Relaxed structures from a DFT study of Ni at the Σ9 (221)[1-10] symmetric tilt grain boundary in fcc Ag

They can include metastable forms and reference structures, such as a clean host or a free molecule. Learned potentials proposed many of the starting structures, and made any amorphous part.

A periodic cell (119 Ag and 1 Ni atoms), relaxed in r2SCAN with the first 18 atoms held:
120
Lattice="8.7081 0 0 0 8.7081 0 0 0 27.9773" pbc="T T T"
Ag 1.451 1.013 0.616
Ag 4.354 1.013 0.616
Ag 7.257 1.013 0.616
Ag 0 3.361 1.223
Ag 2.903 3.361 1.223
Ag 5.805 3.361 1.223
Ag 1.451 5.84 1.803
Ag 4.354 5.84 1.803
Ag 7.257 5.84 1.803
Ag 0 1.486 26.174
Ag 2.903 1.486 26.174
Ag 5.805 1.486 26.174
Ag 1.451 7.715 26.754
Ag 4.354 7.715 26.754
Ag 7.257 7.715 26.754
Ag 0 5.367 27.361
Ag 2.903 5.367 27.361
Ag 5.805 5.367 27.361
Ag 2.901 8.198 2.539
Ag 5.803 8.199 2.539
Ag 8.706 8.201 2.544
Ag 1.447 1.922 3.296
Ag 4.351 1.922 3.29
Ag 7.255 1.922 3.295
Ag 2.896 4.375 3.91
Ag 5.803 4.375 3.911
Ag 8.703 4.375 3.913
Ag 1.445 6.779 4.591
Ag 4.349 6.771 4.589
Ag 7.253 6.778 4.591
Ag 2.896 0.469 5.311
Ag 5.798 0.469 5.31
Ag 8.701 0.479 5.333
Ag 1.44 2.911 5.981
Ag 4.345 2.915 5.965
Ag 7.251 2.911 5.981
Ag 2.885 5.327 6.658
Ag 5.803 5.327 6.658
Ag 8.698 5.334 6.655
Ag 1.438 7.738 7.355
Ag 4.342 7.721 7.35
Ag 7.246 7.738 7.355
Ag 2.896 1.447 8.012
Ag 5.787 1.446 8.011
Ag 8.695 1.473 8.083
Ag 1.407 3.859 8.718
Ag 4.34 3.883 8.686
Ag 7.274 3.859 8.719
Ag 2.878 6.288 9.412
Ag 5.799 6.288 9.413
Ag 8.692 6.301 9.407
Ag 1.411 0.021 10.073
Ag 7.269 0.022 10.074
Ag 4.34 8.692 10.07
Ag 2.839 2.432 10.685
Ag 5.832 2.431 10.682
Ni 8.689 2.445 10.695
Ag 1.411 4.809 11.418
Ag 4.336 4.848 11.444
Ag 7.26 4.808 11.418
Ag 2.878 7.207 12.168
Ag 5.799 7.207 12.169
Ag 8.692 7.183 12.181
Ag 1.394 1.012 12.676
Ag 4.329 0.998 12.72
Ag 7.264 1.012 12.678
Ag 8.687 3.319 13.303
Ag 2.883 3.333 13.364
Ag 5.782 3.332 13.364
Ag 4.344 7.733 14.579
Ag 1.444 7.753 14.573
Ag 7.244 7.753 14.573
Ag 8.699 5.378 15.131
Ag 2.892 5.385 15.169
Ag 5.799 5.385 15.167
Ag 1.429 2.911 15.768
Ag 4.339 2.912 15.782
Ag 7.249 2.911 15.767
Ag 2.891 0.549 16.502
Ag 5.794 0.55 16.502
Ag 8.696 0.547 16.506
Ag 1.441 6.82 17.241
Ag 7.252 6.819 17.241
Ag 4.346 6.82 17.25
Ag 2.891 4.371 17.87
Ag 5.796 4.371 17.869
Ag 8.698 4.374 17.858
Ag 1.441 1.965 18.552
Ag 4.345 1.962 18.555
Ag 7.248 1.965 18.551
Ag 2.894 8.266 19.278
Ag 5.799 8.266 19.278
Ag 8.701 8.266 19.278
Ag 1.444 5.825 19.931
Ag 4.347 5.825 19.936
Ag 7.25 5.825 19.931
Ag 2.895 3.397 20.612
Ag 5.798 3.397 20.611
Ag 8.701 3.399 20.606
Ag 1.445 0.999 21.323
Ag 4.348 0.999 21.325
Ag 7.251 0.999 21.323
Ag 2.896 7.279 21.998
Ag 5.8 7.279 21.997
Ag 8.702 7.278 21.997
Ag 1.445 4.837 22.652
Ag 4.348 4.836 22.654
Ag 7.251 4.837 22.651
Ag 2.899 2.433 23.386
Ag 5.802 2.433 23.386
Ag 8.704 2.434 23.384
Ag 1.447 0.027 24.064
Ag 4.351 0.027 24.065
Ag 7.254 0.027 24.064
Ag 2.898 6.279 24.681
Ag 5.801 6.279 24.681
Ag 8.704 6.279 24.681
Ag 1.45 3.848 25.437
Ag 4.353 3.848 25.437
Ag 7.256 3.848 25.436

A periodic cell (119 Ag and 1 Ni atoms), relaxed in r2SCAN with the first 18 atoms held:
120
Lattice="8.7081 0 0 0 8.7081 0 0 0 27.9773" pbc="T T T"
Ag 1.451 1.013 0.616
Ag 4.354 1.013 0.616
Ag 7.257 1.013 0.616
Ag 0 3.361 1.223
Ag 2.903 3.361 1.223
Ag 5.805 3.361 1.223
Ag 1.451 5.84 1.803
Ag 4.354 5.84 1.803
Ag 7.257 5.84 1.803
Ag 0 1.486 26.174
Ag 2.903 1.486 26.174
Ag 5.805 1.486 26.174
Ag 1.451 7.715 26.754
Ag 4.354 7.715 26.754
Ag 7.257 7.715 26.754
Ag 0 5.367 27.361
Ag 2.903 5.367 27.361
Ag 5.805 5.367 27.361
Ag 2.9 8.205 2.545
Ag 5.804 8.205 2.545
Ag 8.706 8.206 2.546
Ag 1.448 1.931 3.3
Ag 4.351 1.93 3.297
Ag 7.255 1.931 3.3
Ag 2.896 4.389 3.914
Ag 5.801 4.389 3.915
Ag 8.703 4.39 3.918
Ag 1.445 6.796 4.598
Ag 4.348 6.793 4.594
Ag 7.252 6.796 4.598
Ag 2.895 0.489 5.33
Ag 5.798 0.49 5.329
Ag 8.701 0.492 5.337
Ag 1.44 2.938 5.986
Ag 4.344 2.937 5.977
Ag 7.249 2.938 5.986
Ag 2.889 5.364 6.66
Ag 5.798 5.364 6.66
Ag 8.697 5.367 6.667
Ag 1.438 7.765 7.382
Ag 4.341 7.756 7.374
Ag 7.245 7.764 7.382
Ag 2.888 1.485 8.038
Ag 5.792 1.485 8.038
Ag 8.694 1.494 8.061
Ag 1.432 3.929 8.717
Ag 4.338 3.929 8.695
Ag 7.244 3.929 8.717
Ag 2.873 6.32 9.444
Ag 5.8 6.321 9.444
Ag 8.69 6.33 9.45
Ag 1.434 0.047 10.12
Ag 4.337 0.028 10.098
Ag 7.241 0.048 10.12
Ag 2.883 2.48 10.716
Ag 5.785 2.479 10.715
Ag 8.687 2.498 10.773
Ag 4.335 4.92 11.474
Ag 1.39 4.902 11.555
Ag 7.279 4.902 11.555
Ag 2.88 7.294 12.182
Ag 5.794 7.295 12.181
Ag 8.691 7.311 12.188
Ag 4.328 1.053 12.8
Ag 1.394 1.098 12.86
Ag 7.266 1.095 12.859
Ni 8.684 3.319 13.31
Ag 2.855 3.402 13.356
Ag 5.81 3.4 13.354
Ag 1.438 7.695 14.591
Ag 4.342 7.704 14.591
Ag 7.245 7.693 14.591
Ag 8.701 5.286 14.987
Ag 2.894 5.362 15.213
Ag 5.795 5.361 15.212
Ag 1.396 2.837 15.654
Ag 7.279 2.838 15.651
Ag 4.338 2.864 15.751
Ag 2.887 0.516 16.501
Ag 5.795 0.516 16.501
Ag 8.695 0.503 16.504
Ag 1.427 6.774 17.239
Ag 7.263 6.773 17.239
Ag 4.346 6.79 17.266
Ag 8.697 4.325 17.783
Ag 2.886 4.316 17.854
Ag 5.799 4.316 17.854
Ag 1.438 1.938 18.528
Ag 4.343 1.924 18.547
Ag 7.247 1.938 18.527
Ag 2.889 8.236 19.276
Ag 5.802 8.236 19.276
Ag 8.699 8.241 19.273
Ag 1.439 5.787 19.913
Ag 4.346 5.79 19.931
Ag 7.252 5.787 19.912
Ag 2.894 3.368 20.603
Ag 5.796 3.368 20.604
Ag 8.699 3.374 20.582
Ag 1.444 0.979 21.316
Ag 4.347 0.973 21.322
Ag 7.25 0.98 21.317
Ag 2.893 7.255 21.99
Ag 5.801 7.256 21.991
Ag 8.701 7.257 21.985
Ag 1.444 4.818 22.641
Ag 4.348 4.818 22.65
Ag 7.252 4.817 22.64
Ag 2.898 2.419 23.383
Ag 5.802 2.419 23.383
Ag 8.704 2.42 23.377
Ag 1.447 0.015 24.06
Ag 4.351 0.013 24.061
Ag 7.254 0.015 24.06
Ag 2.897 6.27 24.677
Ag 5.802 6.27 24.677
Ag 8.703 6.27 24.674
Ag 1.449 3.844 25.431
Ag 4.353 3.844 25.434
Ag 7.256 3.844 25.432

A periodic cell (119 Ag and 1 Ni atoms), relaxed in r2SCAN with the first 18 atoms held:
120
Lattice="8.7081 0 0 0 8.7081 0 0 0 27.9773" pbc="T T T"
Ag 1.451 1.013 0.616
Ag 4.354 1.013 0.616
Ag 7.257 1.013 0.616
Ag 0 3.361 1.223
Ag 2.903 3.361 1.223
Ag 5.805 3.361 1.223
Ag 1.451 5.84 1.803
Ag 4.354 5.84 1.803
Ag 7.257 5.84 1.803
Ag 0 1.486 26.174
Ag 2.903 1.486 26.174
Ag 5.805 1.486 26.174
Ag 1.451 7.715 26.754
Ag 4.354 7.715 26.754
Ag 7.257 7.715 26.754
Ag 0 5.367 27.361
Ag 2.903 5.367 27.361
Ag 5.805 5.367 27.361
Ag -0.001 8.204 2.54
Ag 2.9 8.204 2.541
Ag 5.803 8.203 2.536
Ag 1.449 1.927 3.297
Ag 4.349 1.927 3.295
Ag 7.256 1.927 3.295
Ag 2.897 4.383 3.913
Ag 5.801 4.377 3.912
Ag 8.705 4.383 3.913
Ag 1.446 6.794 4.598
Ag 4.349 6.787 4.582
Ag 7.252 6.787 4.582
Ag 2.894 0.481 5.325
Ag 5.798 0.485 5.312
Ag 8.704 0.481 5.325
Ag 1.443 2.925 5.98
Ag 4.339 2.918 5.983
Ag 7.255 2.919 5.983
Ag 5.795 5.345 6.643
Ag 2.891 5.361 6.648
Ag 8.7 5.361 6.647
Ag 4.348 7.747 7.345
Ag 7.24 7.746 7.344
Ag 1.439 7.771 7.403
Ag 5.794 1.465 8.027
Ag 0.016 1.44 8.055
Ag 2.864 1.44 8.055
Ag 1.437 3.925 8.681
Ag 4.329 3.914 8.685
Ag 7.252 3.914 8.685
Ag 5.79 6.316 9.405
Ag 0.013 6.358 9.414
Ag 2.86 6.359 9.415
Ni 1.436 0.008 10.045
Ag 4.295 0.011 10.071
Ag 7.286 0.01 10.068
Ag 0.002 2.413 10.675
Ag 2.861 2.412 10.675
Ag 5.787 2.45 10.689
Ag 1.434 4.872 11.448
Ag 4.324 4.881 11.441
Ag 7.252 4.881 11.441
Ag 0.004 7.281 12.105
Ag 2.864 7.282 12.105
Ag 5.789 7.245 12.15
Ag 1.428 0.972 12.64
Ag 4.34 1.012 12.762
Ag 7.223 1.011 12.76
Ag 8.697 3.329 13.35
Ag 2.872 3.33 13.35
Ag 5.785 3.366 13.353
Ag 1.441 7.715 14.551
Ag 4.336 7.686 14.562
Ag 7.253 7.686 14.562
Ag 2.889 5.353 15.181
Ag 5.796 5.357 15.202
Ag 8.704 5.353 15.181
Ag 1.436 2.879 15.778
Ag 4.338 2.877 15.769
Ag 7.242 2.877 15.769
Ag 2.892 0.515 16.489
Ag 5.794 0.51 16.485
Ag 8.695 0.515 16.489
Ag 1.443 6.802 17.243
Ag 4.344 6.799 17.254
Ag 7.251 6.799 17.254
Ag 2.892 4.345 17.874
Ag 5.795 4.342 17.877
Ag 8.698 4.345 17.874
Ag 1.442 1.935 18.549
Ag 4.345 1.934 18.545
Ag 7.247 1.934 18.545
Ag 2.895 8.246 19.28
Ag 5.798 8.246 19.279
Ag 8.701 8.246 19.279
Ag 1.444 5.808 19.934
Ag 4.346 5.806 19.938
Ag 7.25 5.806 19.938
Ag 2.895 3.378 20.609
Ag 5.798 3.377 20.61
Ag 8.701 3.378 20.61
Ag 1.446 0.983 21.325
Ag 4.348 0.983 21.323
Ag 7.251 0.983 21.323
Ag 2.896 7.266 21.999
Ag 5.799 7.266 21.999
Ag 8.702 7.266 21.999
Ag 1.445 4.824 22.652
Ag 4.348 4.824 22.653
Ag 7.251 4.824 22.653
Ag 2.899 2.424 23.386
Ag 5.801 2.423 23.385
Ag 8.704 2.424 23.386
Ag 1.448 0.019 24.066
Ag 4.35 0.019 24.065
Ag 7.253 0.02 24.065
Ag 2.898 6.273 24.681
Ag 5.801 6.273 24.681
Ag 8.704 6.273 24.681
Ag 1.45 3.845 25.436
Ag 4.353 3.844 25.436
Ag 7.256 3.844 25.436

A periodic cell (119 Ag and 1 Ni atoms), relaxed in r2SCAN with the first 18 atoms held:
120
Lattice="8.7081 0 0 0 8.7081 0 0 0 27.9773" pbc="T T T"
Ag 1.451 1.013 0.616
Ag 4.354 1.013 0.616
Ag 7.257 1.013 0.616
Ag 0 3.361 1.223
Ag 2.903 3.361 1.223
Ag 5.805 3.361 1.223
Ag 1.451 5.84 1.803
Ag 4.354 5.84 1.803
Ag 7.257 5.84 1.803
Ag 0 1.486 26.174
Ag 2.903 1.486 26.174
Ag 5.805 1.486 26.174
Ag 1.451 7.715 26.754
Ag 4.354 7.715 26.754
Ag 7.257 7.715 26.754
Ag 0 5.367 27.361
Ag 2.903 5.367 27.361
Ag 5.805 5.367 27.361
Ag -0.001 8.196 2.541
Ag 2.901 8.196 2.541
Ag 5.804 8.196 2.54
Ag 1.449 1.914 3.296
Ag 4.351 1.914 3.294
Ag 7.255 1.914 3.294
Ag 2.898 4.367 3.911
Ag 5.801 4.366 3.91
Ag 8.704 4.367 3.91
Ag 1.446 6.767 4.592
Ag 4.349 6.766 4.59
Ag 7.251 6.766 4.589
Ag 2.896 0.455 5.322
Ag 5.799 0.456 5.319
Ag 8.702 0.455 5.321
Ag 1.443 2.9 5.974
Ag 4.345 2.9 5.973
Ag 7.25 2.899 5.974
Ag 2.892 5.321 6.655
Ag 5.795 5.315 6.655
Ag 8.698 5.32 6.655
Ag 1.44 7.71 7.376
Ag 4.344 7.703 7.362
Ag 7.245 7.703 7.361
Ag 2.89 1.431 8.026
Ag 5.792 1.435 8.022
Ag 8.696 1.431 8.026
Ag 1.436 3.873 8.695
Ag 4.334 3.867 8.701
Ag 7.247 3.867 8.701
Ag 5.789 6.239 9.447
Ag 2.886 6.254 9.445
Ag 8.693 6.254 9.445
Ag 1.436 8.68 10.102
Ag 4.346 8.661 10.063
Ag 7.234 8.66 10.061
Ag 0.002 2.406 10.711
Ag 2.864 2.406 10.712
Ag 5.787 2.42 10.702
Ag 1.433 4.84 11.524
Ag 4.321 4.828 11.531
Ag 7.255 4.829 11.532
Ag 0.006 7.245 12.191
Ag 2.867 7.242 12.19
Ag 5.789 7.198 12.201
Ni 1.428 0.978 12.554
Ag 4.276 0.955 12.707
Ag 7.284 0.953 12.702
Ag 0.031 3.175 13.402
Ag 2.83 3.182 13.402
Ag 5.785 3.251 13.396
Ag 1.442 7.954 14.508
Ag 4.348 7.756 14.608
Ag 7.243 7.756 14.607
Ag 0.015 5.415 15.049
Ag 2.871 5.416 15.054
Ag 5.798 5.386 15.128
Ag 1.436 2.955 15.838
Ag 4.334 2.958 15.81
Ag 7.246 2.957 15.81
Ag 2.898 0.585 16.518
Ag 5.794 0.58 16.517
Ag 8.69 0.584 16.518
Ag 1.443 6.85 17.165
Ag 4.344 6.828 17.237
Ag 7.252 6.828 17.235
Ag 2.891 4.42 17.857
Ag 5.795 4.401 17.877
Ag 8.698 4.42 17.856
Ag 1.442 1.997 18.57
Ag 4.342 1.993 18.568
Ag 7.249 1.994 18.568
Ag 2.891 8.279 19.262
Ag 5.798 8.284 19.273
Ag 8.705 8.28 19.262
Ag 4.346 5.848 19.935
Ag 7.249 5.848 19.935
Ag 1.444 5.854 19.912
Ag 2.895 3.425 20.613
Ag 5.798 3.418 20.62
Ag 8.701 3.425 20.612
Ag 1.446 1.014 21.318
Ag 4.346 1.012 21.321
Ag 7.253 1.012 21.321
Ag 2.895 7.294 21.992
Ag 5.799 7.294 21.997
Ag 8.703 7.294 21.992
Ag 1.446 4.854 22.648
Ag 4.349 4.851 22.656
Ag 7.251 4.851 22.655
Ag 2.899 2.444 23.383
Ag 5.802 2.441 23.386
Ag 8.705 2.444 23.383
Ag 1.448 0.036 24.062
Ag 4.35 0.035 24.063
Ag 7.254 0.035 24.063
Ag 2.898 6.287 24.68
Ag 5.801 6.287 24.682
Ag 8.704 6.287 24.68
Ag 1.45 3.852 25.435
Ag 4.353 3.851 25.436
Ag 7.256 3.851 25.436

A periodic cell (119 Ag and 1 Ni atoms), relaxed in r2SCAN with the first 18 atoms held:
120
Lattice="8.7081 0 0 0 8.7081 0 0 0 27.9773" pbc="T T T"
Ag 1.451 1.013 0.616
Ag 4.354 1.013 0.616
Ag 7.257 1.013 0.616
Ag 0 3.361 1.223
Ag 2.903 3.361 1.223
Ag 5.805 3.361 1.223
Ag 1.451 5.84 1.803
Ag 4.354 5.84 1.803
Ag 7.257 5.84 1.803
Ag 0 1.486 26.174
Ag 2.903 1.486 26.174
Ag 5.805 1.486 26.174
Ag 1.451 7.715 26.754
Ag 4.354 7.715 26.754
Ag 7.257 7.715 26.754
Ag 0 5.367 27.361
Ag 2.903 5.367 27.361
Ag 5.805 5.367 27.361
Ag 2.9 8.202 2.539
Ag 5.803 8.2 2.537
Ag 8.707 8.201 2.54
Ag 1.448 1.923 3.299
Ag 4.35 1.92 3.294
Ag 7.253 1.92 3.294
Ag 2.896 4.376 3.911
Ag 5.8 4.376 3.906
Ag 8.704 4.376 3.91
Ag 1.446 6.783 4.589
Ag 4.346 6.783 4.585
Ag 7.253 6.782 4.585
Ag 2.894 0.473 5.325
Ag 5.798 0.467 5.321
Ag 8.702 0.473 5.325
Ag 1.442 2.919 5.988
Ag 4.345 2.911 5.97
Ag 7.248 2.91 5.969
Ag 2.89 5.344 6.647
Ag 5.794 5.347 6.633
Ag 8.699 5.344 6.647
Ag 1.438 7.737 7.373
Ag 4.333 7.731 7.37
Ag 7.251 7.731 7.37
Ag 5.79 1.438 8.032
Ag 2.887 1.453 8.04
Ag 8.695 1.453 8.039
Ag 1.434 3.918 8.709
Ag 4.343 3.895 8.662
Ag 7.235 3.894 8.661
Ag 0.012 6.28 9.446
Ag 2.857 6.28 9.446
Ag 5.788 6.305 9.403
Ag 1.435 8.704 10.121
Ag 4.322 8.694 10.114
Ag 7.256 8.694 10.115
Ag 5.785 2.439 10.688
Ag 0.003 2.484 10.695
Ag 2.86 2.485 10.695
Ni 1.433 4.837 11.328
Ag 4.311 4.877 11.405
Ag 7.26 4.875 11.401
Ag 0.027 7.118 12.208
Ag 2.842 7.124 12.207
Ag 5.789 7.236 12.185
Ag 1.423 1.03 12.78
Ag 4.301 1.045 12.769
Ag 7.255 1.046 12.769
Ag 5.782 3.395 13.33
Ag 0.026 3.478 13.286
Ag 2.829 3.477 13.286
Ag 1.442 7.737 14.604
Ag 4.341 7.735 14.582
Ag 7.251 7.736 14.582
Ag 2.896 5.392 15.205
Ag 5.798 5.388 15.188
Ag 8.701 5.392 15.205
Ag 1.437 2.894 15.731
Ag 4.33 2.897 15.724
Ag 7.251 2.896 15.722
Ag 2.894 0.548 16.506
Ag 5.795 0.549 16.498
Ag 8.696 0.548 16.506
Ag 1.445 6.822 17.274
Ag 4.348 6.823 17.262
Ag 7.249 6.823 17.262
Ag 2.893 4.355 17.865
Ag 5.796 4.356 17.856
Ag 8.699 4.355 17.865
Ag 1.442 1.959 18.548
Ag 4.346 1.96 18.544
Ag 7.247 1.96 18.545
Ag 2.897 8.267 19.289
Ag 5.799 8.266 19.285
Ag 8.701 8.267 19.289
Ag 1.446 5.817 19.94
Ag 4.348 5.817 19.933
Ag 7.25 5.817 19.934
Ag 2.897 3.391 20.609
Ag 5.799 3.392 20.605
Ag 8.701 3.391 20.609
Ag 1.446 0.997 21.33
Ag 4.35 0.998 21.328
Ag 7.25 0.997 21.327
Ag 2.898 7.275 22
Ag 5.8 7.275 21.998
Ag 8.702 7.275 22
Ag 1.446 4.831 22.655
Ag 4.349 4.832 22.651
Ag 7.251 4.832 22.651
Ag 2.9 2.432 23.388
Ag 5.802 2.433 23.386
Ag 8.704 2.432 23.387
Ag 1.448 0.025 24.067
Ag 4.351 0.025 24.066
Ag 7.253 0.025 24.066
Ag 2.899 6.277 24.681
Ag 5.801 6.277 24.681
Ag 8.704 6.277 24.681
Ag 1.45 3.846 25.439
Ag 4.353 3.848 25.437
Ag 7.256 3.848 25.437

A periodic cell (119 Ag and 1 Ni atoms), relaxed in r2SCAN with the first 18 atoms held:
120
Lattice="8.7081 0 0 0 8.7081 0 0 0 27.9773" pbc="T T T"
Ag 1.451 1.013 0.616
Ag 4.354 1.013 0.616
Ag 7.257 1.013 0.616
Ag 0 3.361 1.223
Ag 2.903 3.361 1.223
Ag 5.805 3.361 1.223
Ag 1.451 5.84 1.803
Ag 4.354 5.84 1.803
Ag 7.257 5.84 1.803
Ag 0 1.486 26.174
Ag 2.903 1.486 26.174
Ag 5.805 1.486 26.174
Ag 1.451 7.715 26.754
Ag 4.354 7.715 26.754
Ag 7.257 7.715 26.754
Ag 0 5.367 27.361
Ag 2.903 5.367 27.361
Ag 5.805 5.367 27.361
Ag 2.9 8.207 2.541
Ag 5.804 8.207 2.542
Ag 8.706 8.208 2.544
Ag 1.448 1.934 3.297
Ag 4.351 1.932 3.295
Ag 7.254 1.934 3.298
Ag 2.898 4.392 3.911
Ag 5.8 4.393 3.911
Ag 8.703 4.394 3.916
Ag 1.444 6.8 4.594
Ag 4.348 6.799 4.589
Ag 7.252 6.799 4.593
Ag 2.894 0.496 5.324
Ag 5.8 0.496 5.325
Ag 8.701 0.498 5.329
Ag 1.442 2.947 5.98
Ag 4.345 2.939 5.975
Ag 7.248 2.947 5.98
Ag 2.892 5.37 6.651
Ag 5.796 5.369 6.651
Ag 8.698 5.377 6.668
Ag 1.437 7.768 7.372
Ag 4.341 7.769 7.36
Ag 7.247 7.768 7.372
Ag 2.882 1.492 8.039
Ag 5.799 1.492 8.039
Ag 8.694 1.502 8.04
Ag 4.338 3.929 8.693
Ag 1.434 3.95 8.709
Ag 7.243 3.95 8.708
Ag 2.888 6.327 9.418
Ag 5.787 6.327 9.417
Ag 8.691 6.352 9.476
Ag 1.412 0.028 10.107
Ag 4.338 0.047 10.078
Ag 7.266 0.028 10.107
Ag 2.871 2.5 10.713
Ag 5.798 2.5 10.713
Ag 8.689 2.521 10.716
Ag 4.335 4.927 11.485
Ag 1.393 5.009 11.555
Ag 7.279 5.008 11.553
Ag 2.855 7.307 12.136
Ag 5.819 7.307 12.132
Ni 8.691 7.385 12.09
Ag 1.398 0.993 12.765
Ag 4.329 1.028 12.779
Ag 7.258 0.994 12.765
Ag 8.686 3.339 13.379
Ag 2.868 3.357 13.363
Ag 5.795 3.357 13.363
Ag 1.391 7.607 14.487
Ag 7.292 7.605 14.484
Ag 4.343 7.651 14.545
Ag 2.895 5.333 15.219
Ag 5.793 5.332 15.22
Ag 8.698 5.304 15.235
Ag 1.439 2.844 15.787
Ag 4.338 2.84 15.768
Ag 7.236 2.845 15.787
Ag 2.881 0.465 16.449
Ag 5.801 0.465 16.45
Ag 8.695 0.468 16.451
Ag 1.442 6.782 17.245
Ag 7.247 6.783 17.244
Ag 4.345 6.781 17.258
Ag 2.892 4.317 17.885
Ag 5.793 4.316 17.885
Ag 8.696 4.316 17.895
Ag 1.441 1.896 18.534
Ag 4.343 1.897 18.526
Ag 7.246 1.897 18.534
Ag 2.894 8.224 19.277
Ag 5.797 8.224 19.276
Ag 8.699 8.222 19.274
Ag 1.444 5.788 19.938
Ag 4.345 5.787 19.941
Ag 7.247 5.788 19.938
Ag 2.894 3.353 20.604
Ag 5.798 3.353 20.604
Ag 8.7 3.353 20.608
Ag 1.444 0.964 21.321
Ag 4.347 0.966 21.319
Ag 7.25 0.964 21.321
Ag 2.896 7.251 22
Ag 5.798 7.251 22
Ag 8.701 7.251 21.998
Ag 1.445 4.81 22.651
Ag 4.348 4.809 22.651
Ag 7.25 4.81 22.651
Ag 2.898 2.412 23.383
Ag 5.801 2.412 23.383
Ag 8.704 2.412 23.384
Ag 1.447 0.011 24.065
Ag 4.35 0.011 24.064
Ag 7.253 0.011 24.065
Ag 2.898 6.266 24.681
Ag 5.801 6.266 24.681
Ag 8.703 6.266 24.68
Ag 1.45 3.841 25.435
Ag 4.353 3.841 25.435
Ag 7.256 3.841 25.435

A periodic cell (120 Ag and 1 Ni atoms), relaxed in r2SCAN with the first 18 atoms held:
121
Lattice="8.7081 0 0 0 8.7081 0 0 0 27.9773" pbc="T T T"
Ag 1.451 1.013 0.616
Ag 4.354 1.013 0.616
Ag 7.257 1.013 0.616
Ag 0 3.361 1.223
Ag 2.903 3.361 1.223
Ag 5.805 3.361 1.223
Ag 1.451 5.84 1.803
Ag 4.354 5.84 1.803
Ag 7.257 5.84 1.803
Ag 0 1.486 26.174
Ag 2.903 1.486 26.174
Ag 5.805 1.486 26.174
Ag 1.451 7.715 26.754
Ag 4.354 7.715 26.754
Ag 7.257 7.715 26.754
Ag 0 5.367 27.361
Ag 2.903 5.367 27.361
Ag 5.805 5.367 27.361
Ag -0.001 8.197 2.52
Ag 2.9 8.196 2.519
Ag 5.804 8.198 2.518
Ag 1.448 1.917 3.28
Ag 4.351 1.917 3.276
Ag 7.254 1.916 3.276
Ag 2.897 4.37 3.892
Ag 5.801 4.369 3.891
Ag 8.705 4.371 3.891
Ag 1.446 6.777 4.564
Ag 4.35 6.775 4.556
Ag 7.251 6.774 4.556
Ag 2.896 0.462 5.289
Ag 5.799 0.463 5.284
Ag 8.703 0.463 5.289
Ag 1.443 2.907 5.942
Ag 4.344 2.904 5.938
Ag 7.252 2.904 5.94
Ag 2.894 5.335 6.608
Ag 5.796 5.328 6.606
Ag 8.698 5.335 6.609
Ag 1.44 7.725 7.331
Ag 4.342 7.716 7.307
Ag 7.247 7.716 7.308
Ag 2.886 1.441 7.986
Ag 5.793 1.443 7.974
Ag 8.701 1.441 7.986
Ag 1.437 3.897 8.632
Ag 4.339 3.887 8.633
Ag 7.244 3.888 8.633
Ag 2.88 6.277 9.383
Ag 5.79 6.274 9.371
Ag 8.702 6.278 9.383
Ag 4.338 8.664 9.997
Ag 7.245 8.662 9.996
Ag 1.436 8.682 10.068
Ag 5.788 2.443 10.634
Ag 2.873 2.458 10.636
Ag 8.704 2.459 10.636
Ag 1.433 4.844 11.448
Ag 4.327 4.872 11.404
Ag 7.248 4.872 11.406
Ag 2.875 7.192 12.186
Ag 5.788 7.207 12.189
Ag 8.702 7.191 12.188
Ag 4.256 0.968 12.571
Ag 7.311 0.971 12.569
Ag 1.428 1.004 12.709
Ag 5.783 3.433 13.305
Ag 2.895 3.328 13.371
Ag 8.673 3.329 13.373
Ni 5.786 1.214 14.535
Ag 1.441 7.758 14.606
Ag 4.33 7.758 14.615
Ag 7.258 7.764 14.614
Ag 2.89 5.392 15.176
Ag 5.798 5.401 15.209
Ag 8.702 5.394 15.173
Ag 1.437 2.918 15.795
Ag 4.339 2.943 15.851
Ag 7.242 2.941 15.853
Ag 2.906 0.564 16.538
Ag 8.687 0.563 16.538
Ag 5.797 0.428 16.842
Ag 1.445 6.837 17.267
Ag 4.327 6.772 17.298
Ag 7.271 6.772 17.297
Ag 0.001 4.368 17.899
Ag 2.882 4.368 17.901
Ag 5.796 4.366 17.936
Ag 1.443 1.96 18.58
Ag 4.331 1.977 18.647
Ag 7.265 1.976 18.647
Ag 2.903 8.262 19.305
Ag 8.696 8.262 19.307
Ag 5.8 8.211 19.421
Ag 1.444 5.831 19.955
Ag 4.339 5.804 19.988
Ag 7.258 5.805 19.987
Ag 0.003 3.4 20.652
Ag 2.886 3.4 20.652
Ag 5.799 3.395 20.673
Ag 1.446 0.993 21.344
Ag 4.343 0.996 21.378
Ag 7.256 0.995 21.378
Ag 2.895 7.276 22.02
Ag 8.703 7.276 22.02
Ag 5.8 7.258 22.065
Ag 1.446 4.84 22.678
Ag 4.344 4.829 22.694
Ag 7.255 4.828 22.694
Ag 0 2.433 23.41
Ag 2.894 2.433 23.41
Ag 5.802 2.431 23.42
Ag 1.448 0.024 24.075
Ag 4.348 0.023 24.088
Ag 7.255 0.023 24.089
Ag 2.897 6.278 24.695
Ag 5.801 6.27 24.71
Ag 8.705 6.279 24.695
Ag 1.451 3.848 25.453
Ag 4.351 3.843 25.46
Ag 7.258 3.843 25.46
